Relaxed structures: RhTi on amorphous ZrO2

The learned potential PET-MAD made the oxide and the electrode by melting and quenching. DFT then relaxed the atoms toward forces of 0.1 eV/Å.

A periodic stack of oxide and electrode (O84Rh39Ti38Zr42), relaxed in r2SCAN:
203
Lattice="10.5 0 0 0 10.5 0 0 0 25.5969" pbc="T T T"
Zr 1.915 2.139 0.024
Zr 2.41 7.704 0.034
Zr 9.887 10.206 0.094
Zr 9.82 6.339 0.352
Zr 7.713 3.047 0.482
O 3.209 3.851 0.469
O 6.07 9.934 0.985
O 8.608 4.817 1.07
O 3.383 1.174 1.19
O 0.847 3.443 1.246
O 1.135 6.383 1.197
O 3.662 6.352 1.301
O 0.75 0.882 1.449
O 5.862 4.486 1.446
O 6.155 7.325 1.423
O 3.223 8.967 1.456
O 6.138 1.852 1.584
O 8.918 7.197 1.94
O 8.879 9.78 1.881
Zr 2.231 4.807 1.99
O 8.585 1.968 2.078
Zr 7.295 5.961 2.423
Zr 7.183 0.189 2.525
Zr 2.39 0.135 2.647
Zr 4.491 7.822 2.708
Zr 10.427 2.42 2.849
Zr 5.458 3.173 3.054
O 3.546 3.847 3.168
O 0.922 9.214 3.211
Zr 9.582 8.341 3.433
O 7.313 4.149 3.538
O 0.573 4.222 3.582
O 5.885 9.231 3.637
O 4.209 1.571 3.884
O 5.675 6.496 3.912
O 1.591 1.623 3.963
O 3.14 6.949 3.986
O 3.293 9.539 4.126
O 6.593 1.205 4.237
O 8.123 6.824 4.246
O 0.377 6.971 4.379
O 8.299 9.545 4.483
O 9.653 1.665 4.745
Zr 1.825 8.266 5.005
Zr 4.869 0.021 5.083
O 5.163 4.027 5.094
Zr 3.24 2.941 5.194
O 2.636 4.86 5.334
Zr 0.592 5.19 5.43
Zr 6.875 8.056 5.368
Zr 7.281 4.616 5.474
Zr 4.284 6.002 5.538
Zr 8.014 0.781 5.702
O 0.446 9.647 5.742
O 4.761 8.202 5.836
Zr 0.743 1.211 5.953
O 2.988 1.015 6.175
O 7.527 2.782 6.156
O 9.17 5.038 6.157
O 1.265 3.155 6.5
O 6.402 6.192 6.457
O 8.594 7.99 6.975
Rh 1.18 6.732 7.444
Ti 10.44 9.099 7.536
Rh 6.052 0.065 7.722
Ti 9.229 6.249 7.653
Ti 4.584 8.492 7.713
O 0.52 0.583 7.874
Ti 3.85 1.219 7.911
Ti 6.844 2.47 7.853
Rh 4.619 3.537 8.136
Rh 8.793 0.588 8.275
Ti 1.785 3.896 8.301
Ti 6.009 6.037 8.411
Rh 3.502 6.046 8.464
Ti 7.645 8.76 8.525
Rh 2.481 8.712 8.714
Rh 7.343 4.257 9.546
Ti 1.266 0.483 9.607
Rh 10.096 4.547 9.556
Ti 0.583 6.889 9.932
Rh 8.368 6.737 10.027
Rh 3.168 2.165 10.103
Rh 9.785 9.141 10.06
Ti 8.692 2.32 10.345
Rh 5.794 7.925 10.27
Ti 4.282 10.08 10.258
Rh 6.99 0.15 10.434
Ti 5.666 2.403 10.392
Rh 4.816 4.908 10.529
Rh 2.167 4.84 10.661
Ti 3.495 7.244 10.808
Rh 0.593 2.497 10.985
Rh 1.761 9.043 11.336
Ti 7.761 8.605 11.69
Ti 9.042 4.904 11.845
Ti 10.133 0.286 12.026
Rh 10.122 7.434 12.233
Ti 2.413 0.699 12.333
Rh 6.625 3.65 12.323
Rh 4.859 1.164 12.362
Ti 5.876 6.108 12.426
Ti 3.765 3.726 12.475
Ti 1.47 5.857 12.663
Ti 7.328 0.753 12.798
Ti 4.533 9.049 12.99
Rh 8.991 2.56 13.101
Ti 1.023 2.983 13.325
Rh 3.659 6.697 13.544
Rh 7.891 6.87 13.526
Ti 1.43 8.678 13.747
Rh 9.135 9.489 13.871
Rh 10.192 4.968 14.149
Rh 0.504 0.829 14.408
Ti 3.58 1.963 14.577
Rh 4.853 4.382 14.626
Ti 6.472 2.507 14.704
Rh 5.484 0.222 14.924
Ti 7.748 4.893 14.883
Ti 7.007 8.876 15.018
Rh 2.849 10.188 15.055
Ti 9.679 7.419 15.244
Rh 8.363 1.011 15.405
Ti 2.477 4.38 15.436
Rh 1.49 6.555 15.479
Rh 5.81 6.66 15.53
Ti 3.615 7.896 15.747
Ti 9.958 2.97 15.921
Rh 1.832 2.11 16.284
Rh 0.654 9.172 16.321
Rh 9.501 5.416 16.729
Rh 4.72 2.401 16.801
Rh 7.303 3.518 16.92
Rh 8.504 9.075 16.919
Rh 5.594 9.008 17.062
Ti 6.851 0.89 17.254
Ti 5.142 4.837 17.26
Ti 7.515 6.888 17.331
Ti 3.741 0.208 17.366
Ti 0.936 7.308 17.736
O 2.397 0.273 18.795
O 2.48 7.308 18.927
Zr 1.936 2.32 18.971
O 10.235 6.695 19.108
O 7.173 0.687 19.216
O 4.814 5.128 19.191
O 7.073 6.929 19.236
O 4.793 9.927 19.198
O 1.825 4.45 19.304
Zr 6.768 9.008 19.444
O 10.462 2.466 19.458
O 8.566 4.161 19.71
Zr 8.506 2.13 19.919
Zr 2.989 9.083 19.878
Zr 6.776 5.06 19.999
Zr 10.461 4.809 20.088
Zr 3.163 5.779 20.246
Zr 5.284 1.217 20.419
O 3.489 2.232 20.367
O 8.488 9.027 20.579
O 6.625 2.87 20.681
O 1.179 9.149 20.771
Zr 10.089 7.852 20.88
O 4.054 7.516 21.081
O 1.172 6.33 21.315
O 6.176 9.971 21.402
O 8.975 6.241 21.473
O 3.444 10.052 21.703
O 2.923 4.524 21.822
O 8.798 1.213 21.858
O 0.12 3.919 21.854
O 6.373 5.283 21.921
O 1.365 1.435 22.043
O 5.054 1.816 22.333
Zr 3.125 2.539 22.492
Zr 8.015 9.747 22.518
O 10.013 9.022 22.679
Zr 1.458 10.028 22.684
Zr 4.631 8.646 22.774
Zr 6.27 3.389 22.946
O 6.895 8.005 22.975
O 8.328 3.734 23.071
Zr 1.362 5.232 23.077
Zr 10.004 2.422 23.156
Zr 8.006 5.939 23.253
O 4.425 3.912 23.705
O 2.692 8.785 23.818
O 1.42 3.291 23.915
O 10.078 5.691 24.022
O 5.434 9.919 24.148
O 0.646 0.647 24.346
O 3.34 1.404 24.262
O 2.598 6.048 24.416
O 6.631 4.89 24.543
O 4.888 7.332 24.563
O 8.192 9.89 24.596
O 6.432 2.171 24.677
O 8.174 7.127 24.973
O 9.229 2.165 25.061
Zr 6.578 8.394 25.23
Zr 4.652 5.212 25.263
Zr 5.027 0.928 25.452
O 0.389 8.479 25.57

A periodic stack of oxide and electrode (O84Rh39Ti38Zr42), relaxed in r2SCAN:
203
Lattice="10.5 0 0 0 10.5 0 0 0 25.8469" pbc="T T T"
Zr 6.617 8.295 0.123
Zr 4.115 10.342 0.344
Zr 7.951 1.626 0.404
Zr 3.743 3.224 0.619
O 7.071 10.306 0.926
O 7.54 3.637 0.98
O 1.932 2.394 1.149
O 10.348 4.733 1.132
O 6.082 6.473 1.237
Zr 9.784 6.651 1.169
O 9.859 2.251 1.263
O 4.908 8.727 1.327
O 2.289 10.057 1.282
O 8.237 8.112 1.592
O 4.668 1.408 1.674
O 2.593 7.183 1.682
O 10.429 10.281 1.948
O 4.092 4.638 2.078
Zr 4.398 6.914 2.381
Zr 8.432 9.876 2.489
O 7.838 1.5 2.623
Zr 8.866 3.649 2.602
Zr 1.052 1.57 2.73
O 8.623 5.737 2.78
Zr 1.735 8.659 2.794
O 0.081 7.471 2.89
Zr 5.752 1.001 3.462
O 10.483 2.958 3.712
O 3.63 8.398 3.659
O 6.739 9.671 3.695
O 2.662 2.581 3.945
O 5.767 2.967 3.919
O 1.57 10.483 3.946
Zr 3.983 4.17 4.09
Zr 9.095 6.961 4.269
O 2.491 5.457 4.418
O 5.13 6.006 4.397
O 9.182 9.2 4.404
O 8.339 3.826 4.613
O 4.224 0.492 4.849
O 1.407 8.169 5.111
O 6.867 1.015 5.407
Zr 3.618 9.079 5.526
O 10.021 5.838 5.656
O 7.673 7.324 5.663
Zr 7.405 9.595 5.725
Zr 0.411 9.942 5.738
Zr 2.77 1.72 5.832
Zr 6.836 3.057 5.766
Zr 10.065 3.323 5.81
O 0.592 1.52 5.857
Zr 1.639 6.219 5.986
O 5.551 8.706 5.976
O 4.367 3.264 6.1
Zr 5.665 6.648 6.303
O 1.428 4.022 6.537
O 2.325 10.28 6.489
O 3.529 7.078 6.588
O 8.573 2.553 6.826
O 6.758 4.982 6.756
O 9.2 9.712 6.841
Ti 8.99 6.402 7.453
Ti 4.623 3.045 8.025
Rh 1.864 9.316 8.348
Rh 7.273 2.344 8.48
Ti 1.531 4.253 8.469
Ti 9.791 9.004 8.493
Ti 3.169 6.994 8.635
Rh 4.746 9.074 8.559
Rh 3.478 1.183 8.717
Ti 6.832 4.715 8.703
Rh 0.584 6.724 8.726
Rh 7.363 8.309 8.717
Rh 9.294 4.549 8.984
Ti 6.281 0.312 9.388
Rh 4.325 4.954 9.511
Ti 1.095 0.642 9.572
Rh 8.989 0.495 9.794
Ti 5.809 7.159 10.186
Rh 0.211 2.784 10.323
Rh 5.416 2.394 10.566
Ti 2.979 2.739 10.607
Ti 3.73 9.801 10.65
Rh 1.765 5.135 10.789
Ti 8.067 2.816 10.949
Ti 9.492 6.01 10.904
Ti 1.184 8.259 10.911
Ti 8.207 8.877 10.997
Rh 6.505 4.842 11.299
Rh 3.587 7.277 11.305
Rh 6.894 0.358 11.872
Ti 9.928 0.562 12.036
Rh 1.784 0.883 11.96
Ti 4.135 5.11 12.224
Rh 7.586 7.006 12.352
Ti 0.263 3.711 12.559
Ti 5.553 8.844 12.743
Rh 4.404 0.759 12.849
Rh 10.161 8.397 12.842
Rh 2.809 3.18 13.048
Ti 5.841 2.849 13.054
Rh 8.384 4.391 13.096
Rh 1.469 6.349 13.075
Rh 2.464 8.942 13.14
Rh 8.537 1.783 13.597
Ti 8.328 9.662 13.858
Ti 9.561 6.26 14.195
Ti 6.525 5.627 14.312
Rh 0.692 2.175 14.541
Ti 3.857 7.06 14.479
Ti 0.896 10.258 14.55
Rh 6.728 8.122 14.808
Ti 6.247 0.581 14.924
Rh 4.391 4.582 14.89
Ti 1.767 4.681 14.852
Ti 3.46 1.672 14.976
Rh 4.306 9.439 15.088
Ti 1.368 7.682 15.448
Rh 6.741 3.091 15.47
Ti 9.251 3.551 15.509
Rh 9.537 8.45 15.74
Rh 9.093 0.764 16.033
Rh 7.938 6.095 16.316
Rh 2.243 0.138 16.649
Rh 0.257 5.459 16.621
Rh 5.204 6.84 16.655
Rh 3.673 2.919 16.951
Rh 5.381 0.645 17.088
Ti 1.309 2.604 17.09
Ti 7.133 9.079 17.104
Ti 3.005 5.736 17.169
Ti 5.904 4.521 17.424
Ti 3.865 8.847 17.535
Ti 7.617 1.768 17.609
Ti 0.04 10.067 17.595
Rh 1.363 7.827 17.821
Rh 8.547 4.059 17.906
Ti 9.336 7.162 17.946
O 7.861 8.278 18.933
O 2.825 5.179 18.983
O 1.148 2.946 19.051
O 5.371 4.015 19.188
Zr 0.646 4.98 19.426
O 10.2 0.058 19.47
O 3.778 8.958 19.457
O 7.876 1.595 19.643
O 9.671 6.335 19.686
Zr 9.965 2.192 19.845
O 3.873 2.003 20.092
Zr 3.019 7.132 20.064
Zr 7.861 10.083 20.079
Zr 6.963 3.449 20.282
Zr 4.109 0.117 20.646
Zr 3.666 3.936 20.551
O 6.004 9.994 20.628
Zr 8.162 7.016 20.763
O 4.5 6.043 20.859
O 9.873 3.857 21.025
O 7.369 5.195 21.174
O 1.895 5.277 21.2
O 9.206 8.738 21.171
Zr 0.464 9.766 21.267
O 1.776 8.172 21.39
O 2.289 0.238 21.755
O 10.211 1.213 21.757
O 5.288 3.831 21.873
O 6.609 7.656 21.995
O 7.767 0.023 22.194
O 7.663 2.643 22.219
O 4.259 8.893 22.209
O 2.802 3.222 22.539
O 4.833 0.999 22.577
Zr 5.637 5.993 22.626
O 9.125 6.374 22.559
Zr 8.899 4.298 22.81
Zr 6.143 9.52 22.904
Zr 1.998 5.114 23.308
Zr 2.707 8.229 23.276
Zr 9.021 0.973 23.408
Zr 2.686 1.412 23.373
O 3.645 6.382 23.375
O 0.006 9.585 23.394
Zr 5.821 2.618 23.499
O 7.01 4.629 23.678
O 1.132 6.968 23.696
O 0.174 4.479 23.853
Zr 9.547 7.759 23.937
O 7.79 8.763 24.235
O 6.986 1.314 24.451
O 1.014 1.487 24.54
O 9.085 2.799 24.526
O 5.942 6.79 24.554
O 2.575 9.802 24.605
O 5.295 9.49 24.761
O 3.974 1.639 24.967
O 5.245 3.824 25.19
O 2.382 4.125 25.173
O 9.297 0.315 25.372
O 8.559 6.346 25.385
Zr 0.435 3.306 25.596
Zr 6.752 5.191 25.671
Zr 0.677 10.128 25.675
O 0.064 8.175 25.797

A periodic stack of oxide and electrode (O84Rh39Ti38Zr42), relaxed in r2SCAN:
203
Lattice="10.5 0 0 0 10.5 0 0 0 25.9665" pbc="T T T"
Zr 3.397 8.74 0.012
Zr 1.938 5.536 0.09
O 4.639 10.307 0.057
Zr 8.111 9.379 0.215
Zr 7.938 2.528 0.355
O 0.588 0.822 0.601
O 5.992 1.871 0.769
Zr 1.974 2.331 0.837
O 4.584 6.941 0.827
O 6.37 4.519 1.005
O 8.444 0.726 1.23
O 2.181 7.365 1.155
O 7.738 6.862 1.275
O 0.233 5.711 1.452
O 3.541 1.485 1.828
Zr 4.754 3.637 1.843
O 2.441 4.218 1.814
O 9.454 8.893 1.766
Zr 8.806 5.215 1.883
O 6.705 9.371 1.858
Zr 5.369 0.343 2.084
O 8.828 3.15 2.152
O 3.71 9.287 2.201
Zr 0.519 7.569 2.45
Zr 9.961 0.434 2.568
O 1.162 1.716 2.792
Zr 3.921 7.247 2.917
O 5.661 2.376 3.092
O 1.012 9.535 3.074
Zr 7.817 8.135 3.245
O 4.423 5.221 3.32
O 9.414 6.775 3.321
Zr 2.573 0.345 3.389
O 5.893 7.344 3.477
O 7.575 4.819 3.63
O 1.945 6.626 3.755
Zr 2.004 4.404 3.984
O 4.655 0.256 4.128
O 8.457 9.811 4.106
O 3.153 2.799 4.312
O 9.656 1.411 4.424
O 0.123 3.981 4.472
Zr 8.707 3.312 4.662
Zr 6.287 5.772 4.8
O 3.764 8.081 4.862
Zr 5.032 2.334 5.033
O 7.113 1.951 5.202
O 7.722 7.262 5.237
O 2.212 0.305 5.319
O 5.419 4.178 5.814
Zr 8.229 0.401 5.891
O 2.381 5.057 5.89
Zr 0.707 1.475 6.04
Zr 4.319 9.72 6.041
O 7.913 4.735 6.146
Zr 2.293 7.158 6.08
O 6.439 9.76 6.281
O 4.388 1.216 6.604
O 9.223 2.41 6.602
O 10.152 10.373 6.707
Zr 8.723 6.519 6.832
O 0.31 6.985 6.752
O 2.729 8.956 7.128
Ti 6.389 4.41 7.514
Ti 2.355 4.479 7.766
Ti 6.696 9.073 8.032
Ti 3.69 1.534 8.329
Rh 1.169 2.188 8.367
Rh 3.621 6.439 8.434
Rh 6.261 6.681 8.39
Ti 9.092 2.852 8.494
Ti 10.358 10.283 8.648
Ti 0.653 6.853 8.699
Rh 6.465 2.254 8.906
Ti 3.091 8.754 9.032
Rh 4.226 3.803 9.169
Rh 8.905 7.999 9.214
Rh 8.081 0.16 9.368
Rh 8.309 5.281 9.588
Rh 0.358 4.672 9.738
Rh 5.176 10.261 9.681
Rh 2.444 0.573 10.332
Ti 6.138 4.894 10.408
Ti 1.999 3.009 10.458
Rh 0.96 8.602 10.491
Rh 10.147 1.87 10.734
Ti 2.564 5.972 10.656
Rh 4.865 7.537 10.654
Ti 7.119 8.469 10.85
Ti 4.773 1.958 10.976
Ti 7.619 2.131 10.996
Ti 9.977 6.871 11.385
Rh 3.67 3.987 11.928
Ti 4.041 9.839 11.994
Ti 9.428 10.283 11.971
Ti 8.868 4.236 12.054
Rh 7.321 6.317 12.158
Rh 6.795 0.109 12.25
Rh 0.842 4.13 12.479
Rh 2.751 7.752 12.639
Rh 1.323 10.321 12.658
Rh 6.307 3.804 12.777
Ti 4.642 6.033 12.769
Ti 2.253 2.056 13.143
Rh 5.577 8.186 13.248
Rh 9.901 2.009 13.449
Rh 4.807 1.748 13.482
Ti 8.148 8.239 13.582
Rh 9.608 6.207 13.808
Ti 0.708 8.288 13.91
Ti 1.963 5.519 14.041
Ti 7.557 2.188 14.083
Rh 4.103 4.331 14.572
Ti 6.794 5.576 14.642
Rh 3.2 10.039 14.703
Ti 5.743 10.165 14.654
Rh 8.522 10.305 14.783
Ti 9.785 4.155 15.135
Ti 0.697 0.481 15.175
Ti 3.837 7.566 15.253
Rh 1.506 3.175 15.609
Ti 3.762 1.92 15.694
Rh 6.687 8.021 15.786
Rh 0.932 6.171 16.083
Ti 9.508 8.162 16.177
Rh 6.455 1.382 16.281
Rh 9.353 1.935 16.281
Rh 8.32 5.724 16.474
Rh 1.264 8.88 16.474
Rh 5.53 4.325 16.794
Ti 2.934 4.863 17.045
Ti 4.413 9.772 17.206
Rh 2.154 0.734 17.269
Ti 7.767 3.478 17.332
Ti 7.448 9.812 17.261
Ti 5.638 6.598 17.49
Rh 3.226 7.465 17.554
Rh 4.448 2.136 17.92
Ti 0.636 2.553 17.895
Ti 10.226 10.313 18.03
O 8.3 10.449 18.979
O 2.766 4.599 19.075
Zr 6.406 1.225 19.244
O 7.704 2.896 19.15
O 5.7 6.41 19.393
Zr 4.734 4.547 19.617
O 0.24 2.966 19.862
O 0.304 9.981 19.908
O 1.404 6.799 20.051
Zr 5.474 8.347 20.127
O 4.95 2.583 20.17
O 7.644 8.166 20.266
Zr 1.132 4.929 20.474
O 9.545 5.232 20.558
O 5.499 10.38 20.581
Zr 8.676 3.335 20.827
Zr 8.94 9.688 20.861
Zr 1.707 8.55 20.965
O 3.725 7.95 21.09
O 2.642 0.033 21.151
Zr 0.961 1.264 21.24
O 7.055 4.835 21.184
O 9.276 1.323 21.418
Zr 8.189 6.572 21.421
O 2.522 2.622 21.475
Zr 4.209 1.246 21.567
O 9.884 7.95 21.555
O 4.367 5.033 21.707
O 6.846 2.21 21.77
O 6.03 7.614 22.18
O 0.986 4.624 22.499
O 7.741 9.925 22.491
O 0.483 9.942 22.571
O 1.902 7.513 22.73
Zr 6.055 3.988 22.787
Zr 3.927 6.713 22.829
O 8.645 3.625 22.901
O 0.784 1.984 23.147
O 4.362 2.77 23.197
O 4.864 0.277 23.285
Zr 7.981 1.379 23.285
O 8.992 6.401 23.313
Zr 2.371 3.381 23.496
Zr 0.084 7.934 23.616
Zr 6.104 9.154 23.587
O 5.864 5.53 24.044
Zr 9.864 4.673 24.137
O 2.991 5.389 24.263
O 4.375 8.075 24.29
O 6.66 2.686 24.404
Zr 0.659 0.441 24.563
O 7.061 0.156 24.826
O 9.252 1.787 24.827
O 9.653 9.321 24.829
O 2.551 1.497 24.876
O 0.482 6.366 24.883
Zr 4.852 1.605 24.997
O 1.776 9.196 24.952
O 6.984 8.057 25.059
O 1.076 3.766 25.292
O 8.725 4.491 25.786
O 3.887 3.287 25.931
Zr 6.237 6.288 25.907

A periodic stack of oxide and electrode (O84Rh39Ti38Zr42), relaxed in r2SCAN:
203
Lattice="10.5 0 0 0 10.5 0 0 0 25.9414" pbc="T T T"
O 4.398 2.472 0.029
Zr 6.822 5.682 0.297
Zr 3.508 7.379 0.424
Zr 8.613 9.088 0.403
O 2.365 0.43 0.51
O 4.68 9.078 0.494
Zr 9.698 4.092 0.563
O 8.368 2.284 0.741
O 0.95 2.708 0.926
O 1.737 8.256 1.046
Zr 6.255 2.206 1.105
O 0.696 5.221 1.104
O 7.122 7.853 1.201
O 10.296 10.468 1.183
O 5.093 6.352 1.319
O 9.65 7.854 1.566
O 6.137 4.169 1.708
O 5.081 0.798 1.814
O 8.334 5.353 1.829
O 7.717 10.223 1.888
O 3.1 3.873 2.006
Zr 1.741 9.935 2.198
Zr 0.817 6.751 2.326
Zr 5.761 9.438 2.284
Zr 9.198 1.205 2.555
O 2.996 6.791 2.583
O 9.662 3.255 2.756
Zr 4.408 5.15 2.817
Zr 8.097 7.271 3.041
O 7.26 2.031 3.116
Zr 1.427 3.123 3.107
O 3.564 9.557 3.201
O 0.764 0.978 3.313
Zr 7.637 4.083 3.377
O 9.919 6.632 3.744
O 6.03 7.952 3.672
O 1.141 8.507 3.736
O 1.447 5.001 3.866
O 5.528 3.941 4.042
O 2.968 2.13 4.125
O 5.969 10.461 4.277
O 7.484 5.812 4.376
Zr 3.142 7.733 4.499
O 9.123 0.888 4.614
O 8.422 8.545 4.614
Zr 3.984 0.609 4.841
O 4.095 5.89 4.787
Zr 7.224 1.451 5.196
O 0.605 2.968 5.19
O 7.896 3.418 5.378
Zr 10.273 7.918 5.354
Zr 0.536 0.963 5.548
Zr 6.445 8.701 5.639
O 2.19 10.209 5.576
O 5.29 2.027 5.83
O 1.71 7.005 5.789
O 4.326 8.807 5.761
Zr 4.712 4.045 5.882
Zr 1.05 4.864 5.874
O 9.866 6 6.135
Zr 7.994 5.249 6.478
O 10.22 9.72 6.464
O 2.802 4.095 6.583
O 7.158 10.392 6.551
O 7.387 7.283 6.792
O 6.025 4.861 7.091
Ti 2.99 9.622 7.377
Rh 4.19 1.153 7.649
Rh 1.52 7.289 7.971
Ti 2.6 2.972 8.145
Ti 6.737 0.173 8.396
Ti 10.199 9.882 8.362
Ti 7.539 7.618 8.674
Rh 8.962 5.05 8.871
Rh 8.567 1.684 8.977
Rh 0.351 3.099 8.993
Ti 6.362 4.681 9.044
Ti 3.564 6.839 9.019
Rh 5.058 8.908 9.027
Rh 1.606 0.634 9.082
Rh 5.539 2.405 9.591
Ti 1.044 5.337 9.553
Rh 3.727 4.462 9.808
Rh 9.976 7.521 9.761
Rh 8.391 9.685 10.022
Ti 3.889 0.341 10.062
Rh 5.743 6.575 10.414
Ti 1.716 8.55 10.374
Rh 7.915 3.504 10.762
Ti 10.143 1.224 11.107
Ti 2.273 2.937 11.104
Ti 8.195 6.054 11.103
Ti 6.827 1.311 11.268
Ti 6.575 8.804 11.298
Rh 3.081 6.485 11.496
Ti 5.235 3.913 11.823
Rh 1.791 0.112 11.909
Rh 0.061 3.778 11.916
Rh 4.142 9.002 11.919
Ti 9.847 8.626 12.127
Rh 4.166 1.524 12.288
Ti 0.807 6.18 12.252
Rh 8.458 0.106 12.597
Ti 5.061 6.707 13.047
Ti 7.96 3.776 13.119
Rh 2.82 4.18 13.368
Rh 9.067 6.029 13.371
Rh 7.542 8.216 13.512
Ti 2.052 8.317 13.486
Ti 1.452 1.886 13.662
Rh 6.582 1.727 13.784
Ti 5.616 9.868 13.837
Rh 9.438 2.108 14.098
Rh 3.179 0.003 14.328
Rh 5.785 4.402 14.252
Rh 0.16 10.068 14.382
Ti 0.274 4.395 14.518
Ti 4.255 2.357 14.683
Rh 4.263 7.98 14.941
Ti 9.914 7.664 15.028
Rh 1.759 6.233 15.165
Ti 6.862 6.6 15.236
Ti 8.285 10.349 15.184
Rh 8.546 4.55 15.656
Ti 4.112 5.322 15.735
Ti 7.229 2.409 16.088
Rh 2.264 3.357 16.131
Rh 1.868 8.896 16.12
Rh 5.439 0.547 16.186
Ti 10.131 2.039 16.406
Ti 2.305 0.849 16.51
Rh 7.857 8.411 16.772
Rh 6.061 4.295 17.131
Rh 5.343 6.941 17.203
Ti 4.354 9.358 17.327
Ti 10.346 9.734 17.323
Ti 0.464 4.678 17.429
Rh 0.013 7.12 17.417
Ti 2.567 7.088 17.529
Rh 8.121 0.569 17.551
Ti 4.378 2.623 17.56
Ti 8.298 6.059 17.659
Rh 8.794 3.242 17.993
O 0.509 10.048 19.057
O 0.851 4.571 19.326
O 2.448 7.618 19.331
O 4.635 9.304 19.259
O 3.769 2.438 19.462
O 7.923 5.749 19.548
Zr 5.916 5.258 19.586
O 5.906 7.271 19.888
O 8.069 0.294 19.987
Zr 3.742 0.441 20.011
O 3.853 5.46 19.959
O 8.865 2.814 20.13
Zr 2.572 3.948 20.064
Zr 10.045 0.918 20.234
Zr 0.67 8.13 20.15
Zr 6.624 9.309 20.243
Zr 9.542 4.909 20.284
O 5.655 0.711 20.687
Zr 3.987 7.565 20.724
Zr 7.182 2.024 21.106
O 1.011 2.169 21.082
O 6.243 3.899 21.061
O 2.659 9.674 21.135
O 10.172 6.66 21.174
O 10.397 9.669 21.392
O 7.807 8.746 21.836
O 5.252 8.786 21.862
O 2.314 4.313 21.984
O 2.302 7.304 21.984
O 9.648 4.273 22.27
O 4.816 6.246 22.344
O 8.681 1.153 22.462
O 7.595 5.984 22.74
Zr 0.799 3.24 22.877
O 6.572 2.484 23.007
Zr 6.469 7.627 23.084
Zr 2.167 9.176 23.107
Zr 9.267 9.598 23.116
Zr 5.95 4.494 23.222
Zr 9.674 6.123 23.404
Zr 2.942 5.86 23.455
O 10.463 8.002 23.624
O 0.781 0.014 23.768
O 3.608 10.376 23.818
O 4.122 4.19 23.882
O 0.953 5.163 23.896
Zr 7.924 1.952 24.414
O 1.916 2.426 24.42
O 3.039 7.782 24.384
O 7.86 8.488 24.439
O 9.88 2.801 24.649
O 5.844 6.399 24.671
O 9.057 0.212 24.945
O 6.91 3.855 25.093
O 8.911 5.593 25.254
O 6.383 0.924 25.356
Zr 0.541 1.104 25.447
Zr 4.281 0.424 25.54
O 2.992 5.58 25.607
Zr 2.796 3.601 25.862
